Relaxed point defects in Mg2GeO4 (Imma)

Each is one defect in a periodic cell, named by the atoms that it adds and removes. Nearby atoms may have rearranged, and its site needn't be the most stable one. Unless it was free, the lattice is the bulk crystal's, which may come from another functional.

One O vacancy (Ge12Mg24O47, charge +2), loosely relaxed in r2SCAN:
83
Lattice="8.8362 2.9353 4.1777 8.8362 -2.9353 -4.1777 0 5.8706 -8.3555" pbc="T T T"
O 8.882 3.077 -10.746
Mg 13.246 4.399 -10.431
Mg 10.302 4.406 -10.287
Mg 8.842 1.469 -9.54
O 7.212 1.475 -8.376
O 10.447 1.479 -8.351
Ge 5.884 2.935 -8.367
O 4.587 4.404 -8.377
O 7.212 4.428 -8.397
O 13.059 4.402 -8.364
Ge 11.772 2.934 -8.341
O 10.446 4.409 -8.317
Ge 5.896 5.863 -8.334
Ge 11.774 5.87 -8.337
Mg 2.947 4.41 -7.198
Mg 8.815 4.414 -7.171
Mg 14.631 4.377 -7.158
O 5.898 2.862 -6.514
O 11.775 2.858 -6.487
O 5.889 5.942 -6.491
O 11.778 5.954 -6.483
Mg 4.425 1.473 -6.262
Mg 7.37 1.503 -6.337
Mg 10.324 1.468 -6.257
Mg 13.235 1.498 -6.255
Mg 7.345 7.303 -6.289
Mg 13.246 7.311 -6.275
Mg 10.319 7.342 -6.231
O 14.749 5.967 -6.055
O 8.877 0.04 -5.98
O 2.95 2.849 -6.034
O 8.849 2.843 -6.039
O 14.724 2.825 -6.025
O 2.909 5.965 -6.035
O 8.827 5.97 -6.011
Mg 5.869 4.4 -5.339
Mg 11.786 4.405 -5.332
O 7.473 1.525 -4.253
O 7.561 -1.451 -4.173
Ge 8.672 0.163 -4.189
O 10.117 1.462 -4.176
O 13.427 1.466 -4.156
Ge 14.728 2.931 -4.174
Ge 2.915 2.961 -4.191
Ge 8.86 2.983 -4.198
O 4.24 4.416 -4.174
O 7.519 4.386 -4.176
O 10.154 4.401 -4.162
O 13.43 4.404 -4.181
Ge 8.829 5.823 -4.17
O 7.41 7.277 -4.175
Ge 8.624 8.631 -4.157
O 4.244 1.472 -4.099
O 10.086 7.338 -4.149
Mg 5.973 1.504 -3.086
Mg 11.781 1.46 -3.015
O 8.883 -0.115 -2.403
O 2.93 -0.11 -2.327
O 14.75 -0.097 -2.291
O 8.806 3 -2.343
O 14.76 3.036 -2.316
O 2.924 3.05 -2.332
O 8.816 5.774 -2.326
Mg 7.333 -1.443 -2.09
Mg 7.339 4.384 -2.081
Mg 10.305 4.398 -2.075
O 11.748 -0.093 -1.854
O 5.831 -0.019 -1.874
O 11.791 3.021 -1.853
O 5.794 2.965 -1.84
Mg 3.715 1.475 -1.649
Mg 8.857 1.466 -1.164
Mg 14.693 1.473 -1.18
O 7.218 1.462 0
O 10.454 1.459 0.018
O 13.082 1.457 0.003
Ge 5.903 2.944 0.038
Ge 11.755 2.916 -0.009
O 7.211 4.378 -0.004
O 10.465 4.399 -0.016
O 4.604 1.465 0.06
Mg 8.863 4.388 1.168
O 8.85 2.882 2.406

One Mg vacancy (Ge12Mg23O48, charge -2), relaxed in r2SCAN:
83
Lattice="8.8362 2.9353 4.1777 8.8362 -2.9353 -4.1777 0 5.8706 -8.3555" pbc="T T T"
O 8.822 3.03 -10.678
Mg 7.336 4.398 -10.425
Mg 10.289 4.4 -10.42
Mg 8.848 1.502 -9.501
O 10.486 1.429 -8.372
Ge 5.89 2.932 -8.357
Ge 11.799 2.935 -8.386
O 4.522 4.405 -8.375
O 7.09 4.398 -8.409
O 10.528 4.399 -8.378
O 13.127 4.403 -8.419
Ge 5.879 5.827 -8.371
Ge 17.657 5.865 -8.351
O 7.261 1.464 -8.34
Mg 2.934 4.367 -7.215
Mg 14.662 4.392 -7.166
O 11.72 2.871 -6.554
O 11.694 5.935 -6.559
O 5.906 2.853 -6.471
O 5.868 5.964 -6.508
Mg 4.445 1.471 -6.291
Mg 7.41 1.534 -6.287
Mg 10.319 1.45 -6.267
Mg 13.233 1.534 -6.251
Mg 10.308 4.402 -6.269
Mg 7.383 7.27 -6.287
Mg 13.206 7.27 -6.251
O 2.939 5.941 -6.069
O 14.711 5.952 -6.066
O 8.847 0.085 -6.034
O 2.959 2.839 -6.037
O 14.75 2.84 -6.03
O 8.922 2.869 -5.979
O 8.896 5.933 -5.984
Mg 5.955 4.413 -5.37
O 7.525 -1.468 -4.175
O 10.143 -1.471 -4.174
Ge 8.838 -0.002 -4.174
O 10.154 1.427 -4.157
O 4.257 1.467 -4.184
O 7.525 1.465 -4.18
O 13.433 1.472 -4.175
Ge 2.96 2.939 -4.186
Ge 8.833 2.938 -4.151
Ge 14.738 2.981 -4.167
O 4.28 4.402 -4.184
O 10.088 4.405 -4.158
Ge 8.818 5.869 -4.151
O 7.501 7.338 -4.176
O 10.132 7.376 -4.166
O 7.491 4.401 -4.117
O 13.523 4.406 -4.129
Mg 5.883 1.478 -3.018
Mg 11.793 1.504 -3.041
O 2.933 -0.087 -2.325
O 8.816 -0.097 -2.32
O 14.74 -0.097 -2.322
O 2.963 3.023 -2.319
O 8.836 3.004 -2.288
O 14.779 3.014 -2.29
O 8.842 5.799 -2.291
Mg 7.365 4.405 -2.067
Mg 10.328 4.405 -2.117
O 5.838 -0.081 -1.891
O 11.781 -0.07 -1.895
O 5.877 3.031 -1.86
O 11.801 3.031 -1.861
Mg 2.95 1.464 -1.163
Mg 14.734 1.456 -1.164
Mg 8.824 1.43 -1.142
Ge 11.785 -0.006 -0.032
O 4.569 1.477 0.001
O 7.186 1.462 -0.007
O 10.465 1.507 -0.025
O 13.091 1.469 -0.003
Ge 5.89 2.934 -0.002
Ge 11.78 2.936 -0.008
O 7.21 4.392 -0.004
O 10.474 4.405 -0.008
Mg 8.83 4.406 1.158
Mg 4.416 1.465 2.063
Mg 10.297 1.484 2.085
O 8.817 2.847 2.315

One Mg vacancy (Ge12Mg23O48, charge -1, atomic moments summing to 0.9 μB), loosely relaxed in r2SCAN:
83
Lattice="8.8362 2.9353 4.1777 8.8362 -2.9353 -4.1777 0 5.8706 -8.3555" pbc="T T T"
O 8.813 3.026 -10.685
Mg 10.288 4.4 -10.425
Mg 8.852 1.503 -9.498
O 10.49 1.439 -8.362
Ge 5.89 2.934 -8.357
Ge 11.799 2.939 -8.392
O 4.535 4.394 -8.374
O 7.091 4.396 -8.432
O 10.528 4.4 -8.378
O 13.125 4.403 -8.417
Ge 5.864 5.849 -8.368
O 7.246 1.475 -8.341
Mg 2.929 4.366 -7.217
Mg 14.678 4.385 -7.185
O 11.7 5.928 -6.552
O 5.917 2.859 -6.484
O 11.719 2.882 -6.543
O 5.873 5.954 -6.512
Mg 10.318 1.441 -6.265
Mg 4.435 1.462 -6.256
Mg 7.416 1.523 -6.284
Mg 10.309 4.402 -6.269
Mg 7.379 7.276 -6.29
Mg 13.2 7.282 -6.253
Mg 13.237 1.529 -6.247
O 2.939 5.94 -6.072
O 14.7 5.945 -6.053
O 8.843 0.084 -6.042
O 2.968 2.843 -6.03
O 14.744 2.85 -6.025
O 8.917 2.876 -5.986
O 8.898 5.922 -5.995
Mg 5.939 4.419 -5.352
O 7.518 -1.469 -4.184
O 10.136 -1.472 -4.178
Ge 8.836 -0.003 -4.181
O 10.146 1.434 -4.166
O 4.263 1.468 -4.175
O 7.524 1.469 -4.185
O 13.436 1.477 -4.171
Ge 2.96 2.937 -4.177
Ge 14.753 2.956 -4.168
O 4.274 4.409 -4.175
O 10.088 4.405 -4.159
O 7.506 7.331 -4.184
O 10.127 7.365 -4.176
Ge 8.832 2.938 -4.146
O 7.492 4.401 -4.121
O 13.526 4.408 -4.105
Ge 8.819 5.865 -4.146
Mg 5.89 1.479 -3.011
Mg 11.788 1.503 -3.043
O 2.938 -0.086 -2.318
O 8.816 -0.092 -2.328
O 14.738 -0.099 -2.326
O 2.963 3.03 -2.313
O 8.837 3.005 -2.287
O 14.772 3.025 -2.297
O 8.842 5.799 -2.288
Mg 7.346 -1.464 -2.104
Mg 7.366 4.404 -2.067
Mg 10.33 4.405 -2.112
O 5.845 -0.092 -1.884
O 11.78 -0.071 -1.896
O 5.879 3.033 -1.855
O 11.801 3.026 -1.855
Mg 2.943 1.47 -1.161
Mg 14.727 1.454 -1.17
Mg 8.829 1.431 -1.139
Ge 11.785 -0.004 -0.038
Ge 17.657 -0.005 -0.005
O 4.568 1.471 -0.002
O 7.182 1.456 -0.011
O 10.471 1.501 -0.016
O 13.092 1.465 0.003
Ge 5.89 2.934 -0.002
Ge 11.781 2.938 -0.002
O 7.212 4.398 -0.002
O 10.48 4.406 -0.004
Mg 8.837 4.4 1.156
Mg 4.414 1.466 2.062
Mg 10.299 1.493 2.083
O 8.817 2.839 2.308

One Ge vacancy (Ge11Mg24O48, charge -4), relaxed in r2SCAN:
83
Lattice="8.8362 2.9353 4.1777 8.8362 -2.9353 -4.1777 0 5.8706 -8.3555" pbc="T T T"
O 8.834 3.149 -10.159
Mg 8.834 1.463 -9.487
Ge 5.88 2.953 -8.357
Ge 11.789 2.953 -8.357
O 4.543 4.398 -8.36
O 13.125 4.399 -8.36
O 7.153 1.447 -8.332
O 10.516 1.447 -8.332
O 7.127 4.425 -8.329
O 10.542 4.425 -8.329
Mg 8.835 4.362 -7.3
Mg 2.893 4.397 -7.202
Mg 14.775 4.397 -7.203
O 5.876 2.86 -6.489
O 11.793 2.86 -6.489
O 5.854 5.974 -6.513
O 11.814 5.974 -6.512
Mg 4.416 1.47 -6.267
Mg 13.253 1.47 -6.267
Mg 7.366 1.466 -6.249
Mg 10.303 1.467 -6.249
O 8.835 0.101 -6.072
O 8.834 2.849 -6.096
O 8.834 5.864 -6.087
O 2.974 2.849 -6.03
O 14.695 2.849 -6.03
O 2.971 5.944 -6.029
O 14.697 5.944 -6.029
Mg 5.96 4.452 -5.333
Mg 11.709 4.452 -5.333
Ge 8.833 -0.086 -4.164
O 4.293 1.465 -4.189
O 10.138 1.549 -4.211
O 13.377 1.464 -4.189
O 7.53 1.55 -4.211
Ge 2.977 2.936 -4.179
Ge 8.834 2.939 -4.178
Ge 14.692 2.936 -4.178
O 4.291 4.41 -4.167
O 13.378 4.411 -4.167
Ge 8.834 5.959 -4.191
O 7.353 7.026 -4.247
O 10.316 7.026 -4.247
O 7.351 -1.152 -4.109
O 10.316 -1.15 -4.109
O 7.528 4.325 -4.145
O 10.14 4.325 -4.145
Mg 5.962 1.422 -3.023
Mg 11.707 1.423 -3.023
O 2.971 -0.069 -2.327
O 14.697 -0.069 -2.327
O 8.835 0.011 -2.268
O 2.975 3.027 -2.327
O 8.834 3.026 -2.26
O 14.694 3.027 -2.327
O 8.834 5.774 -2.283
Mg 4.416 -1.465 -2.09
Mg 7.414 -1.503 -2.143
Mg 10.255 -1.504 -2.143
Mg 13.252 -1.465 -2.089
Mg 7.366 4.408 -2.107
Mg 10.303 4.409 -2.107
O 5.876 3.015 -1.867
O 11.792 3.015 -1.867
O 5.854 -0.099 -1.843
O 11.814 -0.098 -1.843
Mg 2.893 1.479 -1.154
Mg 14.775 1.479 -1.154
Mg 8.834 1.514 -1.056
Ge 5.86 0.002 0
Ge 11.808 0.004 0
O 7.127 1.45 -0.027
O 4.543 1.478 0.003
O 10.542 1.451 -0.027
O 13.125 1.478 0.003
Ge 5.881 2.923 0.001
Ge 11.789 2.924 0.001
O 7.155 4.428 -0.025
O 10.514 4.428 -0.024
Mg 8.834 4.412 1.133
O 8.835 2.725 1.804
Mg 7.413 1.508 2.143
Mg 10.256 1.509 2.142

One interstitial O atom (Ge12Mg24O49, charge -2), loosely relaxed in r2SCAN:
85
Lattice="8.8362 2.9353 4.1777 8.8362 -2.9353 -4.1777 0 5.8706 -8.3555" pbc="T T T"
O 8.79 3.058 -10.687
Mg 13.2 4.371 -10.41
Mg 8.795 1.504 -9.519
O 7.177 1.452 -8.368
Ge 5.87 2.926 -8.389
Ge 11.587 2.989 -8.35
O 4.55 4.405 -8.366
O 7.192 4.414 -8.387
O 10.411 4.504 -8.364
O 13.036 4.468 -8.358
O 10.224 1.773 -8.303
Ge 5.87 5.87 -8.333
Ge 11.774 5.875 -8.344
Ge 17.638 5.872 -8.343
Mg 8.809 4.4 -7.19
Mg 14.66 4.391 -7.211
Mg 2.954 4.405 -7.11
O 5.891 2.848 -6.591
O 5.866 5.928 -6.473
O 11.758 5.948 -6.455
Mg 10.312 1.45 -6.358
O 11.735 2.879 -6.442
Mg 7.363 1.485 -6.259
Mg 13.295 1.532 -6.293
Mg 7.34 7.298 -6.219
Mg 10.286 7.308 -6.228
O 8.86 0.078 -6.066
O 2.834 6.022 -6.083
O 14.7 5.964 -6.057
O 14.755 2.848 -6.035
O 8.821 2.875 -6.005
O 8.836 5.945 -6.002
O 3.055 2.842 -5.884
Mg 5.944 4.363 -5.293
Mg 11.765 4.404 -5.309
O 7.502 -1.454 -4.183
O 10.132 -1.451 -4.2
Ge 8.848 0.011 -4.203
O 4.2 1.092 -4.169
O 7.6 1.413 -4.192
O 10.185 1.45 -4.231
O 13.409 1.489 -4.162
Ge 3.727 2.934 -4.174
Ge 8.866 2.935 -4.169
Ge 14.741 2.928 -4.169
O 13.403 4.373 -4.177
O 4.148 4.787 -4.224
O 5.5 2.986 -4.087
O 10.193 4.418 -4.104
O 7.615 4.46 -4.147
Ge 8.86 5.862 -4.128
O 7.505 7.328 -4.147
O 10.138 7.33 -4.134
Mg 5.948 1.498 -3.027
Mg 11.764 1.46 -3.037
O 3.054 3.015 -2.462
O 2.865 -0.132 -2.262
O 8.82 -0.07 -2.328
O 14.704 -0.1 -2.258
O 8.824 2.993 -2.328
O 14.748 3.007 -2.307
O 8.862 5.792 -2.265
Mg 7.334 -1.436 -2.104
Mg 10.275 -1.42 -2.108
Mg 13.263 4.3 -2.089
Mg 7.364 4.37 -2.079
Mg 10.31 4.418 -1.977
O 11.758 -0.07 -1.876
O 11.725 2.981 -1.899
O 5.867 -0.065 -1.84
O 5.922 2.99 -1.697
Mg 2.957 1.472 -1.208
Mg 8.81 1.469 -1.137
Mg 14.663 1.482 -1.117
O 10.418 1.385 0.034
O 13.04 1.409 0.029
O 4.549 1.455 0.05
Ge 11.619 2.884 0.009
O 10.274 4.126 -0.023
O 7.191 4.419 0.041
O 7.206 1.435 0.079
Ge 5.878 2.937 0.082
Mg 8.819 4.372 1.179
Mg 13.207 1.491 2.089
O 8.796 2.819 2.354

One interstitial O atom (Ge12Mg24O49, charge -1, atomic moments summing to 0.9 μB), loosely relaxed in r2SCAN:
85
Lattice="8.8362 2.9353 4.1777 8.8362 -2.9353 -4.1777 0 5.8706 -8.3555" pbc="T T T"
O 8.812 3.028 -10.667
Mg 10.283 4.399 -10.445
Mg 13.23 4.408 -10.424
Mg 8.859 1.476 -9.516
O 7.246 1.478 -8.352
Ge 5.897 2.923 -8.379
O 4.564 4.396 -8.37
O 7.199 4.407 -8.387
O 10.417 4.404 -8.351
O 13.023 4.549 -8.359
O 10.561 1.469 -8.345
Ge 11.818 3.035 -8.31
Ge 5.876 5.873 -8.348
Ge 17.642 5.865 -8.342
Mg 14.652 4.33 -7.223
Mg 2.95 4.407 -7.175
Mg 8.792 4.409 -7.172
O 5.929 2.852 -6.553
O 5.874 5.929 -6.499
O 11.71 5.956 -6.461
O 11.738 2.885 -6.441
Mg 7.378 1.475 -6.272
Mg 13.227 7.33 -6.265
Mg 4.46 1.447 -6.219
Mg 10.326 1.488 -6.237
Mg 7.331 7.322 -6.235
Mg 10.28 7.337 -6.24
O 14.707 5.933 -6.056
O 8.857 0.092 -6.037
O 2.947 2.829 -6.025
O 8.842 2.853 -6.027
O 14.783 2.854 -5.979
O 2.916 5.965 -6.016
O 8.813 5.954 -6.007
Mg 5.859 4.346 -5.295
Mg 11.782 4.423 -5.294
O 4.503 0.867 -4.286
O 7.507 -1.46 -4.172
O 10.127 -1.476 -4.174
Ge 8.825 0.006 -4.175
O 7.539 1.474 -4.183
O 10.144 1.464 -4.181
O 13.429 1.469 -4.172
Ge 2.889 2.914 -4.165
Ge 8.834 2.932 -4.163
Ge 14.76 2.93 -4.161
O 4.73 2.997 -4.154
O 10.145 4.405 -4.153
O 13.431 4.394 -4.158
Ge 8.825 5.863 -4.151
O 7.505 7.325 -4.157
O 10.131 7.338 -4.155
O 7.547 4.394 -4.148
O 4.575 5.087 -4.033
Mg 11.779 1.443 -3.038
Mg 5.84 1.539 -3.048
O 2.905 -0.101 -2.311
O 8.811 -0.091 -2.321
O 14.709 -0.071 -2.276
O 2.942 3.03 -2.306
O 8.84 3.015 -2.303
O 14.776 3.014 -2.339
O 8.861 5.776 -2.289
Mg 7.328 -1.457 -2.096
Mg 4.469 4.415 -2.122
Mg 7.382 4.394 -2.054
Mg 10.324 4.376 -2.094
O 11.711 -0.09 -1.871
O 11.732 2.979 -1.891
O 5.87 -0.058 -1.843
O 5.933 3.016 -1.776
Mg 2.946 1.456 -1.154
Mg 8.787 1.458 -1.164
Mg 14.659 1.523 -1.112
Ge 11.714 0.008 0.011
O 13.029 1.34 0.024
O 4.561 1.475 0.036
O 10.408 1.464 0.02
Ge 11.807 2.835 -0.02
Ge 5.9 2.943 0.047
O 7.246 4.389 0.031
O 10.533 4.389 0.013
O 7.202 1.459 0.056
Mg 8.852 4.39 1.194
O 8.81 2.837 2.34

One interstitial Mg atom (Ge12Mg25O48, charge +2), loosely relaxed in r2SCAN:
85
Lattice="8.8362 2.9353 4.1777 8.8362 -2.9353 -4.1777 0 5.8706 -8.3555" pbc="T T T"
Ge 8.82 2.923 -12.482
O 8.792 3.058 -10.653
Mg 13.258 4.427 -10.404
Mg 8.847 1.454 -9.526
O 7.19 1.463 -8.395
O 10.495 1.457 -8.37
Ge 5.893 2.94 -8.358
Ge 11.78 2.944 -8.364
O 7.188 4.445 -8.379
O 10.457 4.413 -8.368
O 4.595 4.419 -8.321
O 13.08 4.43 -8.34
Ge 5.912 5.876 -8.282
Ge 11.731 5.854 -8.31
Mg 2.938 4.425 -7.19
Mg 8.835 4.435 -7.207
Mg 14.726 4.423 -7.196
O 5.929 2.825 -6.506
O 11.791 2.839 -6.512
Mg 7.439 1.498 -6.352
O 5.908 5.986 -6.439
O 11.731 5.953 -6.449
Mg 4.472 1.443 -6.26
Mg 10.332 1.488 -6.3
Mg 13.238 1.482 -6.29
Mg 7.385 7.331 -6.248
Mg 10.29 7.329 -6.239
Mg 13.183 7.315 -6.185
O 8.907 0 -6.095
O 2.994 2.821 -6.065
O 14.716 2.828 -6.098
O 8.889 2.862 -6.089
O 2.945 5.976 -6.028
O 8.832 5.974 -6.026
O 14.693 5.989 -6.033
Mg 5.897 4.392 -5.342
Mg 11.787 4.379 -5.332
O 7.446 -1.424 -4.268
O 7.617 1.467 -4.324
Ge 14.711 2.94 -4.255
O 10.07 -1.453 -4.189
Ge 8.866 0.028 -4.176
O 10.172 1.463 -4.226
O 13.418 1.465 -4.202
Ge 2.967 2.957 -4.237
Ge 8.891 2.959 -4.228
O 4.261 4.384 -4.173
O 7.542 4.382 -4.197
O 10.165 4.401 -4.171
O 13.434 4.37 -4.161
Ge 8.842 5.869 -4.173
O 7.526 7.365 -4.187
O 10.127 7.357 -4.17
O 4.336 1.433 -4.098
Mg 6.166 1.45 -3.147
Mg 11.773 1.441 -3.054
Mg 16.498 1.478 -2.418
O 8.821 2.992 -2.365
O 2.876 0.01 -2.268
O 8.767 -0.046 -2.331
O 14.863 0.044 -2.285
O 2.916 2.938 -2.327
O 14.876 2.918 -2.341
O 8.841 5.774 -2.332
Mg 7.313 -1.436 -2.103
Mg 10.31 -1.444 -2.105
Mg 1.471 1.472 -2.097
Mg 7.366 4.388 -2.133
Mg 10.313 4.387 -2.079
O 5.758 2.899 -1.895
O 11.856 2.987 -1.853
O 5.744 0.026 -1.839
O 11.801 -0.048 -1.818
Mg 4.114 1.465 -1.755
Mg 8.847 1.501 -1.13
Mg 14.445 1.494 -1.039
O 7.151 4.369 -0.117
O 7.205 1.48 0.021
O 10.449 1.479 0.042
Ge 5.892 2.939 -0.002
Ge 11.756 2.914 -0.009
O 10.552 4.395 0.002
O 4.633 1.508 0.115
O 13.003 1.476 0.145
O 8.867 2.941 2.319

One interstitial Ge atom (Ge13Mg24O48, charge +4), loosely relaxed in r2SCAN:
85
Lattice="8.8362 2.9353 4.1777 8.8362 -2.9353 -4.1777 0 5.8706 -8.3555" pbc="T T T"
Ge 8.823 2.903 -12.461
O 8.848 3.078 -10.661
Mg 13.271 4.424 -10.389
Mg 4.389 4.359 -10.349
Mg 8.847 1.456 -9.524
O 7.194 1.464 -8.388
Ge 5.891 2.94 -8.358
O 7.183 4.447 -8.375
O 10.499 1.438 -8.347
Ge 11.784 2.955 -8.349
O 4.592 4.419 -8.329
O 10.467 4.416 -8.349
O 13.088 4.434 -8.324
Ge 11.743 5.849 -8.294
Ge 5.907 5.873 -8.274
Mg 2.938 4.422 -7.191
Mg 8.824 4.433 -7.209
Mg 14.742 4.428 -7.198
O 5.892 2.828 -6.5
O 11.793 2.826 -6.501
Mg 7.392 1.526 -6.367
O 5.902 5.98 -6.434
O 11.757 5.971 -6.44
Mg 10.322 1.53 -6.302
Mg 13.256 1.512 -6.264
Mg 7.368 7.307 -6.274
O 8.998 -0.098 -6.15
Mg 10.298 7.283 -6.237
O 2.935 2.801 -6.054
O 8.864 2.844 -6.1
O 14.721 2.838 -6.104
O 2.959 5.964 -6.008
O 8.828 5.988 -6.038
O 14.727 5.99 -6.037
Mg 5.879 4.392 -5.34
Mg 11.797 4.382 -5.332
O 7.616 1.41 -4.363
O 7.525 -1.437 -4.287
O 10.145 -1.445 -4.315
Ge 14.715 2.949 -4.263
Ge 2.965 2.974 -4.253
Ge 8.873 0.039 -4.151
O 10.162 1.446 -4.247
O 13.421 1.469 -4.195
Ge 8.878 2.962 -4.246
O 7.535 4.38 -4.215
O 10.151 4.398 -4.192
O 13.435 4.37 -4.163
Ge 8.836 5.861 -4.19
O 7.538 7.406 -4.229
O 10.125 7.376 -4.192
O 4.261 1.445 -4.075
O 4.247 4.346 -4.13
Mg 6.168 1.466 -3.166
Mg 11.772 1.446 -3.057
Mg 16.446 1.478 -2.448
O 8.794 2.975 -2.388
O 8.825 5.786 -2.354
O 8.825 -0.071 -2.334
O 14.901 0.049 -2.277
O 2.812 2.842 -2.259
O 14.884 2.911 -2.33
O 2.788 0.105 -2.209
Mg 7.339 -1.434 -2.077
Mg 10.353 -1.442 -2.072
Ge 1.476 1.472 -2.093
Mg 7.349 4.39 -2.149
Mg 10.269 4.385 -2.113
Mg 13.28 4.379 -2.106
O 5.737 0.034 -1.851
O 5.721 2.898 -1.904
O 11.826 -0.031 -1.797
O 11.796 3.014 -1.85
Mg 4.176 1.468 -1.735
Mg 8.85 1.497 -1.128
Mg 14.454 1.48 -1.013
O 7.146 4.369 -0.14
O 7.203 1.479 0.013
Ge 5.892 2.94 -0.001
Ge 11.748 2.905 -0.032
O 4.636 1.515 0.135
O 10.46 1.496 0.062
O 10.476 4.385 0.129
O 13.003 1.532 0.179
O 8.975 3.037 2.254

One interstitial Ge atom (Ge13Mg24O48, charge +2), loosely relaxed in r2SCAN:
85
Lattice="8.8362 2.9353 4.1777 8.8362 -2.9353 -4.1777 0 5.8706 -8.3555" pbc="T T T"
O 8.808 3.022 -10.683
Mg 7.344 4.397 -10.424
Mg 8.797 1.513 -9.486
Ge 5.879 2.952 -8.383
Ge 11.735 2.977 -8.395
O 4.532 4.357 -8.364
O 7.128 4.381 -8.359
O 10.474 4.412 -8.426
O 13.066 4.411 -8.352
O 7.181 1.494 -8.292
O 10.423 1.482 -8.317
Mg 2.947 4.393 -7.163
Mg 14.724 4.372 -7.228
Mg 9.998 4.42 -6.561
O 11.605 2.983 -6.46
O 5.941 5.918 -6.524
O 11.63 5.854 -6.481
O 5.943 2.965 -6.39
Mg 7.352 4.512 -6.386
Mg 10.249 1.471 -6.251
Mg 4.425 7.287 -6.257
Mg 13.198 7.313 -6.254
Mg 7.369 1.441 -6.246
Mg 13.156 1.521 -6.158
O 2.925 5.951 -6.052
O 8.819 0.106 -6.023
O 2.947 2.857 -5.959
O 14.654 2.887 -5.973
O 8.756 2.964 -6.016
O 8.789 5.898 -6.039
O 14.656 5.913 -6.048
Mg 12.041 4.43 -5.199
Ge 5.699 3.51 -4.529
Ge 8.807 -2.909 -4.171
O 7.498 -1.464 -4.166
O 10.116 -1.462 -4.173
Ge 8.812 -0.016 -4.166
O 7.537 1.465 -4.161
O 10.14 1.498 -4.189
O 10.168 4.422 -4.237
O 7.522 4.46 -4.199
O 7.523 7.343 -4.189
O 10.138 7.334 -4.189
O 4.169 1.438 -4.115
O 13.387 1.514 -4.128
Ge 2.78 2.902 -4.113
Ge 8.859 2.9 -4.123
Ge 14.74 2.935 -4.103
O 4.161 4.497 -4.07
Ge 8.842 5.949 -4.127
O 13.475 4.445 -4.006
Mg 11.754 1.467 -2.988
Mg 5.875 1.439 -2.938
O 2.901 -0.111 -2.293
O 8.816 -0.078 -2.323
O 14.694 -0.087 -2.3
O 2.885 3.05 -2.279
O 8.813 3.051 -2.303
O 8.826 5.796 -2.294
O 14.726 3.037 -2.242
Mg 10.286 -1.463 -2.102
Mg 10.293 4.412 -2.068
Mg 7.338 4.435 -2.022
Mg 13.224 4.364 -2.009
O 5.844 -0.124 -1.856
O 11.785 -0.097 -1.883
O 11.741 3.022 -1.83
O 5.831 3.058 -1.815
Mg 2.911 1.458 -1.148
Mg 8.806 1.452 -1.14
Mg 14.688 1.452 -1.124
Ge 5.829 0.016 -0.022
Ge 11.773 0.006 -0.048
O 13.048 1.436 0.043
O 4.541 1.461 0.014
O 7.158 1.493 -0.012
O 10.446 1.454 0.011
Ge 5.849 2.938 0.032
Ge 11.727 2.907 0.031
O 7.17 4.425 0.03
O 10.391 4.392 0.023
Mg 8.779 4.406 1.202
Mg 7.336 1.513 2.077
Mg 10.262 1.497 2.086
O 8.808 2.845 2.33

One interstitial Ge atom (Ge13Mg24O48, charge +3, atomic moments summing to 0.9 μB), loosely relaxed in r2SCAN:
85
Lattice="8.8362 2.9353 4.1777 8.8362 -2.9353 -4.1777 0 5.8706 -8.3555" pbc="T T T"
Ge 8.79 2.904 -12.439
O 8.795 3.061 -10.629
Mg 13.252 4.429 -10.405
Mg 8.847 1.443 -9.513
O 10.508 1.444 -8.365
O 7.19 1.462 -8.386
Ge 5.892 2.944 -8.359
Ge 11.784 2.954 -8.36
O 7.183 4.447 -8.374
O 10.456 4.413 -8.356
O 4.589 4.419 -8.33
O 13.079 4.434 -8.34
Ge 11.732 5.849 -8.304
Ge 5.903 5.872 -8.28
Mg 2.935 4.439 -7.203
Mg 8.826 4.436 -7.207
Mg 14.719 4.422 -7.194
O 5.915 2.828 -6.506
O 11.802 2.839 -6.511
Mg 7.416 1.521 -6.354
O 5.891 5.984 -6.44
O 11.74 5.955 -6.446
Mg 4.471 1.44 -6.277
Mg 10.334 1.523 -6.301
Mg 13.263 1.505 -6.287
Mg 7.36 7.311 -6.25
Mg 10.287 7.293 -6.238
Mg 13.205 7.295 -6.184
O 8.907 0 -6.089
O 2.989 2.82 -6.088
O 14.731 2.832 -6.1
O 8.882 2.86 -6.092
O 2.938 5.976 -6.021
O 8.82 5.976 -6.026
O 14.706 5.986 -6.035
Mg 5.902 4.394 -5.347
Mg 11.797 4.38 -5.33
O 7.46 -1.424 -4.262
O 7.617 1.46 -4.332
Ge 14.718 2.937 -4.26
Ge 2.993 2.975 -4.278
O 10.064 -1.452 -4.19
O 10.163 1.449 -4.232
O 13.421 1.465 -4.206
Ge 8.889 2.967 -4.234
O 4.267 4.38 -4.172
O 7.541 4.381 -4.198
O 10.167 4.402 -4.183
O 13.444 4.369 -4.164
Ge 8.837 5.86 -4.176
O 7.518 7.368 -4.189
O 10.112 7.371 -4.174
Ge 8.847 0.043 -4.132
O 4.325 1.433 -4.099
Mg 6.17 1.456 -3.155
Mg 11.775 1.43 -3.066
Mg 16.47 1.478 -2.426
O 8.825 2.989 -2.374
O 2.878 0.009 -2.271
O 8.772 -0.046 -2.306
O 14.87 0.046 -2.282
O 2.919 2.939 -2.334
O 14.883 2.915 -2.338
O 8.846 5.775 -2.338
Mg 7.312 -1.43 -2.083
Mg 10.308 -1.443 -2.073
Ge 1.475 1.473 -2.092
Mg 7.369 4.387 -2.133
Mg 10.313 4.387 -2.11
O 5.751 2.897 -1.9
O 11.849 2.991 -1.877
O 5.738 0.031 -1.846
O 11.796 -0.045 -1.809
Mg 4.151 1.467 -1.757
Mg 8.845 1.515 -1.117
Mg 14.451 1.488 -1.03
Ge 11.775 2.902 -0.051
O 7.161 4.366 -0.121
O 7.196 1.479 0.023
O 10.458 1.497 0.049
Ge 5.893 2.943 -0.002
O 10.557 4.396 0.005
O 4.63 1.515 0.116
O 13.005 1.486 0.149
O 8.866 2.941 2.329
